Relaxed structures: Pm-3m LaZn(110) on Fm-3m CoSi2(110)

1 cell of LaZn(110) on 1 of CoSi2(110), with [001] along [1-10]; the film is strained by +0.4% and +0.4% in the plane and −0.3% along its normal. The learned potential PET-MAD placed the film on the substrate, for up to three pairs of terminations. DFT then relaxed up to 6 Å on each side of the interface, with the rest of the substrate held and the rest of the film rigid, and the same atoms of each slab alone.

The interface (7 Co, 5 La, 14 Si and 5 Zn atoms), relaxed in r2SCAN+rVV10:
31
Lattice="3.7533 0 0 0 5.3079 0 0 0 38.4" pbc="T T F"
Co 3.749 0.003 7.331
Si 1.874 1.279 7.4
Si 1.873 4.032 7.395
Si 0 1.322 9.174
Co 1.876 2.656 9.201
Si 0 3.993 9.174
Co 3.751 0.001 11.042
Si 1.876 1.327 11.075
Si 1.876 3.986 11.076
Si 0 1.327 12.925
Co 1.877 2.654 12.925
Si 0 3.981 12.925
Si 1.878 1.31 14.787
Si 1.878 3.996 14.788
Co 0.002 5.307 14.808
Co 1.878 2.652 16.644
Si 0.001 1.307 16.684
Si 0.001 3.997 16.683
Si 1.879 1.315 18.461
Si 1.879 3.988 18.462
Co 0.002 5.305 18.64
La 0.003 2.651 20.573
Zn 1.879 5.306 20.609
La 0.001 5.306 23.242
Zn 1.879 2.652 23.326
Zn 1.877 0.004 25.887
La 0.001 2.659 25.887
La 0.003 0.005 28.437
Zn 1.882 2.663 28.593
Zn 1.882 5.297 30.983
La 0 2.645 31.095

The strained slab of Pm-3m LaZn(110) alone (5 La and 5 Zn atoms), relaxed in r2SCAN+rVV10:
10
Lattice="3.7533 0 0 0 5.3079 0 0 0 24" pbc="T T F"
Zn 1.878 0.021 6.833
La 0.002 2.675 6.801
Zn 1.881 2.659 9.277
La 0.004 0.009 9.35
Zn 1.88 0.015 11.966
La 0.003 2.669 11.966
La 0.005 0.015 14.516
Zn 1.884 2.673 14.671
Zn 1.884 5.307 17.062
La 0.002 2.655 17.174
